Relaxed surfaces of ScCrB4 (Pbam)

Miller indices refer to the conventional cell with roughly a = 5.8 Å, b = 11.2 Å, c = 3.3 Å. A slab's termination, or an adsorbate's site, needn't be the most stable one. Unless it was free, the lattice is the bulk crystal's, which may come from another functional.

A (211) slab (80 B, 20 Cr and 20 Sc atoms), relaxed in r2SCAN:
120
Lattice="8.809 0 0 2.491 11.4159 0 0 0 24.5955" pbc="T T F"
B 7.871 5.714 7.608
B 7.586 7.322 7.629
B 6.951 11.29 7.647
Cr 2.4 0.402 7.686
B 4.244 1.488 7.696
B 3.638 5.576 7.664
Cr 5.811 6.165 7.665
B 2.632 11.414 7.651
Sc 10.264 6.813 7.846
Sc 6.814 1.152 7.889
B 3.117 8.601 7.919
B 8.625 3.004 7.981
Sc 2.439 3.308 8.24
B 3.935 7.186 8.216
Sc 5.897 9.061 8.246
B 0.563 1.535 8.308
Cr 10.255 9.776 8.339
B 3.574 10.165 8.301
Cr 6.828 4.027 8.372
B 4.64 4.437 8.385
B 8.92 4.618 8.366
B 8.086 10.316 8.432
B 8.411 8.542 8.46
B 4.989 2.739 8.552
B 1.771 1.175 9.645
B 5.15 7.002 9.604
B 4.528 10.827 9.64
B 1.184 5.114 9.684
B 5.517 5.313 9.664
B 9.03 10.996 9.74
Cr 3.349 5.696 9.795
B 9.571 8.213 9.823
Cr 11.223 11.389 9.824
B 6.174 2.582 9.935
Sc 4.312 0.736 10.036
Sc 7.768 6.414 9.997
Sc 8.716 2.88 10.424
B 1.478 6.736 10.382
Sc 3.365 8.634 10.399
B 6.892 1.102 10.485
Cr 4.321 3.65 10.505
Cr 7.743 9.349 10.475
B 9.925 9.737 10.528
B 2.137 4.02 10.604
B 6.469 4.214 10.578
B 5.582 9.917 10.649
B 2.497 2.34 10.713
B 5.884 8.154 10.664
B 2.673 6.579 11.728
B 8.091 0.758 11.79
B 3.024 4.894 11.819
B 10.878 10.414 11.788
B 7.498 4.689 11.872
Cr 9.65 5.269 11.925
B 6.539 10.583 11.91
B 7.074 7.804 11.969
Cr 8.725 10.963 11.951
Sc 1.808 0.301 12.085
B 3.69 2.176 12.063
Sc 5.268 6.012 12.072
Sc 6.214 2.481 12.523
B 7.791 6.317 12.533
Sc 9.674 8.193 12.511
B 4.408 0.69 12.626
Cr 5.247 8.946 12.645
Cr 1.832 3.224 12.671
B 3.984 3.804 12.723
B 7.433 9.326 12.685
B 8.457 3.599 12.777
B 3.391 7.736 12.806
B 3.094 9.495 12.807
B 8.809 1.914 12.868
B 5.598 0.339 13.932
B 8.984 6.154 13.883
B 8.39 9.992 13.946
B 5.012 4.279 14.017
B 9.344 4.473 13.992
Cr 7.161 4.843 14.091
B 4.589 7.391 14.11
B 4.048 10.172 14.067
Cr 6.229 10.56 14.12
B 1.195 1.757 14.214
Sc 2.765 5.613 14.171
Sc 10.608 11.275 14.196
Sc 3.714 2.079 14.599
Sc 7.17 7.758 14.559
B 5.308 5.911 14.66
B 1.91 0.28 14.773
Cr 8.132 2.797 14.801
Cr 2.75 8.52 14.772
B 5.965 3.181 14.931
B 1.488 3.379 14.911
B 4.943 8.913 14.855
B 6.331 1.491 14.992
B 9.711 7.318 14.951
B 9.444 9.082 14.955
B 6.492 5.754 16.044
B 5.561 11.367 16.135
B 2.562 3.875 16.229
B 6.841 4.056 16.211
Cr 4.653 4.466 16.223
B 5.886 9.593 16.164
B 2.109 6.958 16.287
B 10.398 9.744 16.294
Cr 3.718 10.133 16.257
Sc 8.075 10.848 16.349
B 7.547 1.307 16.379
Sc 9.042 5.185 16.355
B 2.856 5.489 16.614
Sc 1.218 1.68 16.749
Sc 4.667 7.341 16.706
B 10.855 11.308 16.676
Cr 5.671 2.328 16.931
B 7.844 2.917 16.931
B 7.237 7.005 16.899
Cr 9.082 8.091 16.909
B 2.531 8.495 16.944
B 7.022 8.619 16.948
B 3.895 1.171 16.967
B 3.611 2.779 16.988

A (041) slab (80 B, 20 Cr and 20 Sc atoms), relaxed in r2SCAN:
120
Lattice="5.8063 0 0 0 17.3522 0 0 0 24.5526" pbc="T T F"
B 4.239 3.661 7.633
B 3.565 8.065 7.62
B 4.47 12.338 7.633
B 5.145 16.741 7.62
Cr 5.064 1.687 7.662
B 0.071 3.667 7.655
Cr 3.646 10.363 7.662
B 2.832 12.343 7.655
Sc 5.09 6.14 7.836
Sc 3.619 14.816 7.836
B 0.752 8.137 7.933
B 2.151 16.813 7.933
B 3.683 0.028 8.225
Sc 2.157 2.242 8.237
B 5.026 8.704 8.225
Sc 0.746 10.918 8.237
B 0.682 0.148 8.319
Cr 2.16 6.653 8.343
B 2.221 8.825 8.319
Cr 0.743 15.329 8.343
B 3.044 4.583 8.407
B 5.666 13.259 8.407
B 1.235 4.623 8.458
B 1.668 13.299 8.458
B 4.131 1.163 9.575
B 4.578 9.839 9.575
B 0.136 1.198 9.651
B 3.574 5.622 9.708
B 2.767 9.874 9.651
B 5.135 14.298 9.708
B 0.777 5.727 9.846
Cr 3.643 7.848 9.793
B 2.126 14.403 9.846
Cr 5.066 16.524 9.793
Sc 5.097 3.617 9.998
Sc 3.612 12.293 9.998
B 5.032 6.193 10.409
Sc 0.752 8.346 10.398
B 3.677 14.869 10.409
Sc 2.151 17.022 10.398
Cr 2.162 4.101 10.47
B 2.225 6.321 10.538
Cr 0.741 12.778 10.47
B 0.678 14.997 10.538
B 3.038 2.042 10.606
B 5.672 10.718 10.606
B 1.231 2.088 10.676
B 1.672 10.764 10.676
B 4.589 7.317 11.72
B 4.121 15.993 11.72
B 2.773 7.375 11.793
B 0.13 16.051 11.793
B 3.574 3.088 11.867
Cr 3.644 5.313 11.916
B 5.136 11.764 11.867
Cr 5.065 13.989 11.916
Sc 5.072 1.078 12.048
B 0.779 3.208 11.997
Sc 3.638 9.754 12.048
B 2.124 11.884 11.997
Sc 0.734 5.806 12.505
Sc 2.169 14.482 12.505
Cr 2.162 1.571 12.637
B 5.027 3.676 12.556
Cr 0.741 10.247 12.637
B 3.682 12.352 12.556
B 2.233 3.796 12.686
B 0.671 12.472 12.686
B 1.686 8.243 12.833
B 5.676 8.185 12.76
B 1.218 16.919 12.833
B 3.033 16.861 12.76
B 2.768 4.842 13.947
B 4.575 4.796 13.877
B 0.135 13.518 13.947
B 4.134 13.473 13.877
B 3.581 0.563 14.015
B 5.128 9.239 14.015
B 0.774 0.691 14.144
Cr 3.645 2.783 14.083
B 2.129 9.367 14.144
Cr 5.065 11.459 14.083
Sc 3.655 7.214 14.155
Sc 5.055 15.891 14.155
Sc 0.709 3.267 14.554
Sc 2.195 11.943 14.554
B 5.029 1.157 14.707
B 3.68 9.833 14.707
B 2.232 1.262 14.845
Cr 0.74 7.712 14.76
B 0.671 9.938 14.845
Cr 2.163 16.388 14.76
B 5.67 5.686 14.901
B 3.04 14.362 14.901
B 1.675 5.721 14.977
B 1.229 14.397 14.977
B 2.763 2.301 16.146
B 4.571 2.261 16.095
B 4.138 10.937 16.095
B 0.141 10.977 16.146
Cr 3.647 0.23 16.21
B 5.124 6.735 16.233
Cr 5.063 8.907 16.21
B 3.586 15.412 16.233
Sc 3.648 4.642 16.317
B 2.123 6.856 16.328
Sc 5.061 13.318 16.317
B 0.78 15.532 16.328
B 3.655 7.422 16.62
B 5.054 16.098 16.62
Sc 0.716 0.744 16.717
Sc 2.187 9.42 16.717
B 1.567 3.223 16.92
B 5.735 3.218 16.897
Cr 0.742 5.197 16.891
B 0.662 7.495 16.933
B 1.336 11.899 16.92
B 2.974 11.894 16.897
Cr 2.161 13.873 16.891
B 2.242 16.171 16.933

A (110) slab (32 B, 8 Cr and 8 Sc atoms), relaxed in r2SCAN:
48
Lattice="3.3123 0 0 0 12.6202 0 0 0 24.9542" pbc="T T F"
B 1.656 5.257 7.546
Sc 0 7.137 7.562
B 1.656 3.615 7.88
B 1.656 8.927 8.243
Cr 0 4.5 8.729
Sc 0 1.47 8.857
B 1.656 10.522 8.923
B 1.656 12.269 8.886
B 1.656 6.03 9.113
B 1.656 7.695 9.437
B 1.656 3.194 9.522
Cr 0 9.19 9.579
Cr 0 11.504 10.041
B 1.656 4.789 10.276
B 1.656 0.331 10.479
B 1.656 10.169 10.708
B 1.656 2.018 10.787
Cr 0 3.516 10.98
Sc 0 6.521 11.049
B 1.656 8.483 11.029
B 1.656 11.62 11.622
B 1.656 4.655 11.967
B 1.656 2.913 12.346
Sc 0 0.854 12.372
B 1.656 7.773 12.608
Sc 0 9.831 12.583
B 1.656 6.03 12.987
B 1.656 11.685 13.333
B 1.656 2.202 13.925
Sc 0 4.164 13.905
Cr 0 7.17 13.974
B 1.656 0.517 14.246
B 1.656 8.667 14.167
B 1.656 10.354 14.475
B 1.656 5.896 14.678
Cr 0 11.802 14.914
Cr 0 1.496 15.375
B 1.656 7.491 15.432
B 1.656 2.99 15.517
B 1.656 4.655 15.842
B 1.656 0.163 16.032
Sc 0 9.215 16.097
B 1.656 11.037 16.068
Cr 0 6.185 16.226
B 1.656 1.758 16.711
B 1.656 7.071 17.075
Sc 0 3.548 17.393
B 1.656 5.428 17.408

A (131) slab (80 B, 20 Cr and 20 Sc atoms, net moment 2.5 μB), relaxed in r2SCAN with the first 43 atoms held:
120
Lattice="6.6847 0 0 -1.7608 14.144 0 0 0 26.0901" pbc="T T F"
B 3.254 3.971 11.025
Sc 4.037 6.483 11.116
B -0.05 7.129 11.078
Cr 4.393 12.527 11.215
B -0.711 14.125 11.177
Sc 1.515 9.123 11.334
B -1.005 8.524 11.465
B 3.639 10.453 11.481
B 2.374 11.607 11.459
B 1.517 6.508 11.728
Cr -0.111 5.002 11.802
B 5.687 2.974 12.009
B 4.519 4.245 12.147
B 2.005 0.711 12.427
Cr 3.632 2.218 12.353
B -0.613 9.756 12.696
B 4.807 10.911 12.674
B 2.766 12.839 12.69
Sc 0.246 12.241 12.821
Cr 4.052 8.837 12.941
Sc 6.169 0.737 13.039
B 2.472 7.239 12.978
B 3.571 0.091 13.077
B 0.267 3.248 13.13
B 1.613 2.216 13.304
Sc 2.396 4.727 13.395
B 4.993 5.373 13.357
Cr 2.752 10.771 13.494
B 4.332 12.369 13.456
Sc -0.126 7.367 13.613
B 4.038 6.769 13.744
B 0.733 9.852 13.739
B 1.998 8.697 13.76
B -0.125 4.753 14.007
Cr 4.933 3.246 14.082
B 4.046 1.219 14.288
B 2.878 2.49 14.426
Cr 1.991 0.462 14.632
B -1.397 13.099 14.707
B 4.43 8.001 14.975
B 3.165 9.155 14.954
B 1.125 11.083 14.97
Sc 5.289 10.485 15.101
B 2.159 6.339 7.561
B 0.988 7.628 7.698
Cr 0.261 5.75 7.78
B 5.356 4.202 7.968
B 3.061 0.196 8.189
Sc 5.304 1.662 8.32
B 1.087 2.15 8.336
B 2.536 13.26 8.304
Cr 0.665 12.329 8.411
B 0.21 3.577 8.469
Sc 2.857 4.262 8.482
B 3.493 6.704 8.543
B -0.852 10.772 8.532
B 4.878 5.709 8.702
B 1.56 8.817 8.787
B 2.658 1.697 8.864
Sc -0.973 8.289 8.851
Cr 1.091 0.164 8.953
Sc 3.182 10.893 9.041
B -1.416 12.233 9.115
B 3.984 13.39 9.15
B 0.658 10.246 9.165
B 3.157 8.247 9.357
Cr 1.524 6.74 9.6
B 0.66 4.726 9.707
B -0.537 6.008 9.845
B 3.652 2.457 10.134
Cr 5.29 3.962 10.098
B 6.149 0.453 10.422
B 1.028 11.492 10.423
B -0.241 12.666 10.386
Sc 1.874 14.021 10.599
B 4.111 8.996 10.666
Cr -0.99 10.606 10.679
B 5.207 1.849 10.805
Sc 1.142 2.5 10.812
B 1.907 4.995 10.861
Cr 2.405 7.087 15.247
B 0.837 5.495 15.263
Sc 2.761 13.121 15.274
B 5.305 1.501 15.42
B 0.177 12.484 15.361
B -0.025 0.464 15.586
Sc 0.74 2.969 15.617
B 3.355 3.615 15.637
Sc 4.929 5.594 15.837
Cr 1.096 9.012 15.767
B 2.69 10.608 15.759
B 2.413 5.015 16.024
B -0.92 8.126 16.03
B 0.354 6.954 16.063
Cr 3.289 1.495 16.349
B 4.911 3.012 16.31
B 0.671 13.594 16.594
B 1.233 0.74 16.721
Cr -1.403 12.857 16.927
B 3.658 11.37 17.058
B 2.81 6.228 17.298
B 1.519 7.395 17.334
B -0.561 9.391 17.322
Sc 3.608 8.718 17.39
Cr 0.789 5.305 17.496
B 5.228 10.834 17.509
Sc 1.077 11.311 17.52
B 5.915 3.771 17.578
B 3.346 12.909 17.733
B 1.968 13.889 17.762
Sc 5.719 1.216 17.895
B 0.995 8.891 17.919
B 1.705 1.9 17.953
Cr -0.558 7.287 18.038
B 0.799 3.311 18.102
Sc 3.286 3.826 18.12
B 4.257 6.346 18.147
B 5.497 5.274 18.254
B 3.284 1.307 18.47
Cr -0.065 13.941 18.668

A (120) slab (48 B, 12 Cr and 12 Sc atoms, net moment 0.8 μB), relaxed in r2SCAN with the first 26 atoms held:
72
Lattice="3.3123 0 0 0 16.1372 0 0 0 26.927" pbc="T T F"
B 1.656 10.826 11.414
Sc 0 3.531 11.482
B 1.656 5.405 11.7
B 1.656 7.13 11.849
B 1.656 1.709 12.136
Sc 0 9.004 12.068
Sc 0 12.637 12.483
B 1.656 14.646 12.569
B 1.656 0.183 12.931
Cr 0 6.157 12.967
B 1.656 10.685 13.143
B 1.656 4.665 13.254
B 1.656 2.941 13.456
B 1.656 7.552 13.509
Cr 0 1.476 13.637
Cr 0 15.237 13.944
B 1.656 9.161 14.072
B 1.656 13.772 14.125
B 1.656 12.049 14.327
B 1.656 6.028 14.438
B 1.656 0.393 14.65
Cr 0 10.556 14.614
B 1.656 2.067 15.012
Sc 0 4.076 15.098
B 1.656 15.004 15.445
Sc 0 7.71 15.513
Sc 0 15.541 7.627
B 1.656 1.261 7.67
B 1.656 2.937 7.802
Sc 0 4.789 8.174
B 1.656 13.773 8.206
Sc 0 8.491 8.554
B 1.656 10.376 8.61
Cr 0 2.013 8.799
B 1.656 12.116 8.774
B 1.656 6.549 9.099
B 1.656 0.525 9.242
B 1.656 3.378 9.474
Cr 0 13.408 9.524
B 1.656 14.94 9.478
Cr 0 11.056 9.815
B 1.656 5.007 10.025
B 1.656 9.58 10.136
B 1.656 7.864 10.306
B 1.656 1.872 10.407
Cr 0 6.388 10.579
B 1.656 12.34 10.582
B 1.656 14.017 10.982
Sc 0 16.057 11.048
B 1.656 9.593 15.719
B 1.656 11.325 15.906
Sc 0 13.176 16.09
B 1.656 5.858 16.16
Sc 0 0.682 16.513
B 1.656 2.668 16.618
B 1.656 4.348 17.005
Cr 0 10.343 17.076
B 1.656 8.807 17.228
B 1.656 14.839 17.173
B 1.656 7.109 17.42
B 1.656 11.748 17.628
Cr 0 5.639 17.737
B 1.656 13.38 18.013
B 1.656 1.705 18.147
Cr 0 3.267 18.076
B 1.656 0.012 18.246
B 1.656 10.136 18.343
Cr 0 14.725 18.694
B 1.656 4.626 18.805
B 1.656 6.346 18.962
Sc 0 8.172 18.997
B 1.656 3.002 19.197

A (201) slab (80 B, 20 Cr and 20 Sc atoms), relaxed in r2SCAN:
120
Lattice="8.809 0 0 0 11.2051 0 0 0 25.6264" pbc="T T F"
B 5.044 7.724 7.654
B 0.639 9.084 7.654
B 5.365 6.143 7.928
Cr 3.304 6.587 7.901
Cr 7.709 10.221 7.901
B 0.96 10.664 7.928
B 1.159 6.034 8.006
Sc 7.775 7.276 7.954
Sc 3.371 9.532 7.954
B 5.563 10.774 8.006
B 1.449 7.724 8.233
B 5.853 9.084 8.233
B 1.751 2.041 8.813
B 6.155 3.561 8.813
B 2.025 0.377 8.878
B 6.552 0.569 8.93
B 2.148 5.034 8.931
B 6.43 5.226 8.878
Cr 8.748 0.969 9.003
Sc 4.352 1.691 9.014
Sc 8.756 3.911 9.014
Cr 4.344 4.633 9.003
B 6.921 2.203 9.425
B 2.516 3.399 9.425
B 2.656 7.788 9.645
B 7.061 9.02 9.645
B 3.026 6.141 10.022
B 7.43 10.667 10.022
B 7.5 5.956 10.084
Cr 0.857 6.55 10.078
Sc 5.268 7.29 10.141
Sc 0.863 9.518 10.141
Cr 5.261 10.258 10.078
B 3.096 10.852 10.083
B 7.796 7.68 10.459
B 3.391 9.128 10.459
B 8.097 2.091 10.807
B 3.693 3.512 10.807
B 8.386 0.364 11.129
B 3.981 5.239 11.129
B 4.052 0.546 11.192
Cr 6.24 0.93 11.168
Sc 1.826 1.692 11.236
Sc 6.23 3.911 11.236
Cr 1.836 4.673 11.168
B 8.457 5.056 11.192
B 4.41 2.173 11.632
B 0.005 3.43 11.632
B 0.178 7.779 11.818
B 4.582 9.029 11.818
B 0.535 6.146 12.221
B 4.939 10.662 12.221
B 5.006 5.956 12.311
Cr 7.158 6.533 12.25
Sc 2.774 7.289 12.259
Sc 7.179 9.519 12.259
Cr 2.753 10.275 12.25
B 0.602 10.852 12.311
B 5.297 7.681 12.653
B 0.893 9.127 12.653
B 5.607 2.078 12.974
B 1.202 3.524 12.974
B 5.898 0.353 13.316
B 1.493 5.25 13.316
B 1.56 0.544 13.406
Cr 3.746 0.93 13.376
Sc 8.13 1.686 13.367
Sc 3.725 3.917 13.367
Cr 8.151 4.673 13.376
B 5.965 5.059 13.406
B 1.917 2.177 13.808
B 6.322 3.426 13.808
B 6.494 7.775 13.995
B 2.09 9.032 13.995
B 6.852 6.149 14.435
Sc 0.269 7.295 14.39
Sc 4.674 9.513 14.39
B 2.447 10.659 14.434
B 2.518 5.966 14.498
Cr 4.664 6.532 14.458
Cr 0.259 10.276 14.458
B 6.923 10.842 14.497
B 2.807 7.693 14.82
B 7.211 9.115 14.82
B 3.108 2.078 15.168
B 7.513 3.525 15.168
B 3.404 0.353 15.543
Cr 1.238 0.947 15.548
Sc 5.636 1.687 15.485
Sc 1.232 3.915 15.485
Cr 5.643 4.655 15.549
B 7.808 5.249 15.543
B 7.878 0.538 15.604
B 3.474 5.064 15.604
B 8.248 2.186 15.981
B 3.843 3.417 15.982
B 3.983 7.806 16.202
B 8.388 9.002 16.202
Cr 2.156 6.572 16.624
Sc 6.552 7.294 16.612
Sc 2.148 9.514 16.612
Cr 6.56 10.236 16.624
B 0.07 5.979 16.748
B 4.352 6.171 16.696
B 8.756 10.636 16.696
B 4.474 10.828 16.748
B 0.344 7.644 16.814
B 4.749 9.164 16.814
B 0.646 2.121 17.393
B 5.051 3.481 17.393
B 0.936 0.431 17.62
B 5.34 5.171 17.621
B 5.539 0.541 17.698
Cr 7.6 0.984 17.725
Sc 3.128 1.673 17.672
Sc 7.533 3.929 17.672
Cr 3.195 4.618 17.725
B 1.135 5.062 17.698
B 5.86 2.121 17.973
B 1.456 3.481 17.973

A (111) slab (64 B, 16 Cr and 16 Sc atoms, net moment 2 μB), relaxed in r2SCAN with the first 36 atoms held:
96
Lattice="6.6847 0 0 1.6413 11.5686 0 0 0 26.0695" pbc="T T F"
B 4.038 1.413 11.005
B 3.165 4.083 11.176
B 6.635 11.547 11.199
B 2.691 5.732 11.32
Cr 5.274 8.251 11.519
Sc 4.037 10.968 11.489
B 4.43 3.031 11.651
B 1.908 9.504 11.828
Cr 1.111 4.278 11.984
B 8.201 11.233 12.041
Cr 2.411 2.282 12.238
B 3.646 6.896 12.181
B 3.254 8.624 12.394
B 5.776 3.529 12.571
Sc 1.126 7.161 12.734
Cr 6.574 9.878 12.703
B 0.83 0.828 12.902
B 0.356 2.477 13.046
B 5.213 6.582 13.023
B 6.168 5.146 13.217
B 4.519 9.318 13.317
Sc 4.917 1.196 13.435
Sc 3.648 4.648 13.574
B 5.687 8.095 13.691
B 2.397 0.698 13.791
B 1.524 3.368 13.963
B 4.993 10.831 13.985
B 1.05 5.016 14.107
Cr 3.632 7.535 14.306
Sc 2.396 10.252 14.275
B 2.789 2.315 14.437
B 6.952 8.789 14.614
Cr 6.154 3.562 14.771
B 6.56 10.517 14.827
Cr 0.77 1.567 15.024
B 2.005 6.18 14.968
B 1.79 7.92 7.74
B 2.675 6.554 7.921
B 7.705 10.74 7.915
Sc 1.474 2.584 8.044
Sc 6.952 6.089 8.119
B 2.218 9.484 8.174
B 6.614 0.701 8.434
B 5.698 2.118 8.434
B 4.731 4.761 8.47
B 4.328 6.372 8.581
Cr 6.95 8.984 8.682
Sc 4.11 0.18 8.758
B 6.029 3.738 8.769
B 3.538 10.217 8.975
B 1.547 0.363 9.144
Cr 2.778 5.006 9.209
B 5.306 7.601 9.333
Cr 4.078 3.001 9.446
B 4.902 9.35 9.545
B 0.742 4.262 9.731
Cr 1.541 10.604 9.944
Sc 2.863 7.936 9.959
B 2.486 1.545 10.075
B 1.998 3.196 10.251
B 6.832 7.299 10.251
B 1.121 5.86 10.438
B 6.156 10.035 10.508
Sc 6.591 1.884 10.705
Sc 5.291 5.377 10.827
B 7.33 8.814 10.884
B 1.627 7.907 15.174
B 4.144 2.82 15.355
Sc 6.127 6.431 15.418
Cr 4.933 9.151 15.492
B 5.896 0.109 15.679
B 5.409 1.757 15.85
B 3.572 5.869 15.813
B 4.517 4.437 15.999
B 2.873 8.609 16.121
Sc 3.21 0.439 16.177
Sc 1.962 3.92 16.429
B 4.064 7.38 16.497
B 2.416 11.539 16.558
B 6.567 2.642 16.821
B 3.343 10.125 16.756
B 6.104 4.309 16.907
Sc 7.363 9.501 17.04
Cr 1.96 6.813 17.073
B 1.189 1.596 17.224
B 5.352 8.088 17.44
Cr 4.494 2.869 17.55
B 7.02 5.585 17.574
B 4.933 9.845 17.596
Cr 5.855 0.786 17.803
B 6.726 7.173 17.818
B 2.642 2.062 17.952
Sc 4.65 5.774 18.151
B 5.91 11.062 18.232
Cr 3.334 8.477 18.306
B 3.88 1.09 18.432

A (230) slab (80 B, 20 Cr and 20 Sc atoms, net moment 0.9 μB), relaxed in r2SCAN with the first 52 atoms held:
120
Lattice="3.3123 0 0 0 28.3838 0 0 0 27.734" pbc="T T F"
Cr 0 9.187 11.556
Cr 0 13.916 11.558
Cr 0 16.311 11.592
B 1.656 17.787 11.621
Cr 0 21.04 11.593
B 1.656 19.522 11.666
Sc 0 6.242 12.042
Sc 0 27.523 12.034
B 1.656 22.344 12.328
B 1.656 1.116 12.405
B 1.656 4.345 12.431
B 1.656 15.095 12.44
B 1.656 25.497 12.41
B 1.656 8.065 12.525
B 1.656 9.752 12.917
B 1.656 2.721 13.001
B 1.656 13.471 13.011
B 1.656 16.7 13.037
B 1.656 20.703 13.031
B 1.656 23.857 13.114
Sc 0 11.575 13.399
Sc 0 18.677 13.408
B 1.656 0.029 13.821
Cr 0 1.506 13.85
Cr 0 25.161 13.848
B 1.656 26.679 13.776
Cr 0 3.901 13.884
B 1.656 5.377 13.913
Cr 0 8.629 13.886
B 1.656 7.111 13.958
Sc 0 15.113 14.327
Sc 0 22.215 14.335
B 1.656 9.933 14.62
B 1.656 2.685 14.733
B 1.656 13.087 14.703
B 1.656 17.089 14.697
B 1.656 20.319 14.723
B 1.656 24.038 14.817
B 1.656 25.725 15.209
B 1.656 1.061 15.303
B 1.656 4.29 15.329
B 1.656 8.293 15.324
B 1.656 18.695 15.294
B 1.656 11.446 15.406
Sc 0 6.267 15.7
Sc 0 27.548 15.692
Cr 0 12.75 16.141
B 1.656 14.268 16.068
B 1.656 16.003 16.113
Cr 0 17.479 16.142
Cr 0 19.874 16.176
Cr 0 24.603 16.178
Sc 0 2.718 7.637
Sc 0 23.978 7.566
B 1.656 4.549 7.945
B 1.656 22.117 7.886
B 1.656 25.868 7.907
B 1.656 0.894 7.962
B 1.656 6.187 8.315
B 1.656 27.562 8.294
B 1.656 20.562 8.512
Sc 0 7.967 8.945
Cr 0 0.345 9.215
Cr 0 5.131 9.167
Cr 0 21.586 9.184
Cr 0 26.365 9.171
B 1.656 23.167 9.282
B 1.656 24.867 9.304
B 1.656 1.865 9.388
B 1.656 3.598 9.397
Sc 0 11.588 9.861
Sc 0 18.614 9.872
B 1.656 6.382 10.034
B 1.656 9.57 10.113
B 1.656 27.528 10.117
B 1.656 13.433 10.206
B 1.656 16.8 10.233
B 1.656 20.448 10.207
B 1.656 15.113 10.612
B 1.656 22.156 10.648
B 1.656 0.738 10.745
B 1.656 4.759 10.743
B 1.656 25.924 10.73
B 1.656 7.912 10.809
Sc 0 2.74 11.1
Sc 0 23.998 11.104
B 1.656 10.693 11.498
B 1.656 12.415 11.581
B 1.656 21.36 16.138
B 1.656 23.06 16.191
Sc 0 2.699 16.615
Sc 0 9.797 16.627
B 1.656 0.648 16.989
B 1.656 4.649 17.004
B 1.656 7.863 17.002
B 1.656 25.906 16.976
B 1.656 11.635 17.085
B 1.656 18.678 17.119
B 1.656 13.344 17.526
B 1.656 16.991 17.501
B 1.656 20.36 17.529
B 1.656 24.225 17.456
B 1.656 6.252 17.622
B 1.656 27.463 17.606
Sc 0 22.173 17.84
Sc 0 15.176 17.862
B 1.656 1.788 18.237
B 1.656 3.476 18.379
B 1.656 8.928 18.423
B 1.656 10.624 18.448
Cr 0 0.315 18.477
Cr 0 5.032 18.536
Cr 0 7.429 18.542
Cr 0 12.205 18.551
B 1.656 13.233 19.22
B 1.656 6.268 19.45
B 1.656 4.605 19.606
B 1.656 7.943 19.827
B 1.656 11.674 19.845
Sc 0 9.814 20.171

A (121) slab (64 B, 16 Cr and 16 Sc atoms, net moment 1.5 μB), relaxed in r2SCAN with the first 39 atoms held:
96
Lattice="6.6847 0 0 3.2826 12.5963 0 0 0 25.6822" pbc="T T F"
B 4.896 7.504 10.945
B 1.125 3.931 10.979
Sc 2.767 6.002 10.952
B 6.854 5.373 11.107
Sc 5.289 3.366 11.216
B 3.158 10.127 11.178
B 3.165 2.031 11.312
B 4.43 0.9 11.542
Cr 8.215 8.658 11.523
B 2.691 3.607 11.817
Cr 2.411 0.04 11.949
B 6.161 7.977 11.999
Cr 1.111 2.042 12.143
B 7.328 6.702 12.093
B 4.113 11.071 12.275
B 5.776 1.182 12.55
Cr 5.274 6.02 12.569
B 0.356 0.051 12.78
B 3.646 4.551 12.914
Sc 8.2 11.312 12.876
B 6.635 9.305 12.985
B 1.908 7.174 13.147
Sc 4.037 8.676 13.14
B 5.68 10.747 13.113
B 6.168 2.616 13.538
Sc 7.811 4.688 13.512
B 3.254 6.19 13.505
B 5.213 4.059 13.666
B 8.201 8.812 13.737
Sc 3.648 2.052 13.775
B 1.524 0.717 13.871
Cr 6.574 7.344 14.083
B 6.071 12.182 14.101
B 1.05 2.292 14.376
Cr 4.052 11.322 14.508
B 4.519 6.662 14.558
Cr 6.154 0.728 14.703
B 5.687 5.387 14.652
B 9.156 9.757 14.835
Cr 8.491 8.58 7.429
B 6.936 7.124 7.906
B 5.115 9.763 8.183
Sc 7.206 11.21 8.164
B 6.486 8.778 8.333
Sc 4.495 7.322 8.438
B 1.829 6.634 8.533
B 2.735 5.224 8.61
Sc 6.938 4.722 8.689
B 4.723 3.287 8.798
B 4.834 11.272 8.762
Cr 3.203 9.967 8.982
B 5.969 2.259 9.089
B 4.301 4.883 9.215
Cr 4.104 1.37 9.395
B 7.783 9.282 9.423
B 2.298 8.008 9.51
Cr 2.754 3.386 9.576
B 5.757 12.379 9.693
B 0.732 2.517 9.93
Cr 6.922 7.327 10.026
Sc 6.613 0.054 10.236
B 2.016 1.384 10.158
B 5.296 5.851 10.335
B 8.278 10.615 10.415
B 7.339 12.063 10.546
B 3.542 8.486 10.587
Sc 5.721 9.977 10.679
Cr 3.624 4.72 15.083
B 7.421 12.483 15.089
B 8.689 11.344 15.336
Sc 6.566 9.989 15.355
B 1.994 3.238 15.54
B 5.027 7.998 15.524
Sc 2.305 7.309 15.662
B 4.06 9.441 15.653
B 6.95 5.84 15.753
B 4.508 1.338 16.081
Sc 6.134 3.32 16.065
B 1.639 4.876 16.094
B 3.578 2.78 16.203
Sc 1.97 0.735 16.345
B 6.558 7.493 16.363
B 3.165 12.001 16.514
Cr 4.91 5.998 16.666
B 4.452 10.869 16.686
B 6.016 0.955 16.83
B 4.138 4.134 17.036
B 2.95 5.417 17.061
Cr 9.1 9.99 17.05
Cr 7.782 12.06 17.225
B 7.551 8.561 17.324
B 5.901 11.163 17.492
B 3.388 6.84 17.813
B 7.124 10.118 17.764
B 2.554 8.212 17.931
Sc 4.943 8.744 17.867
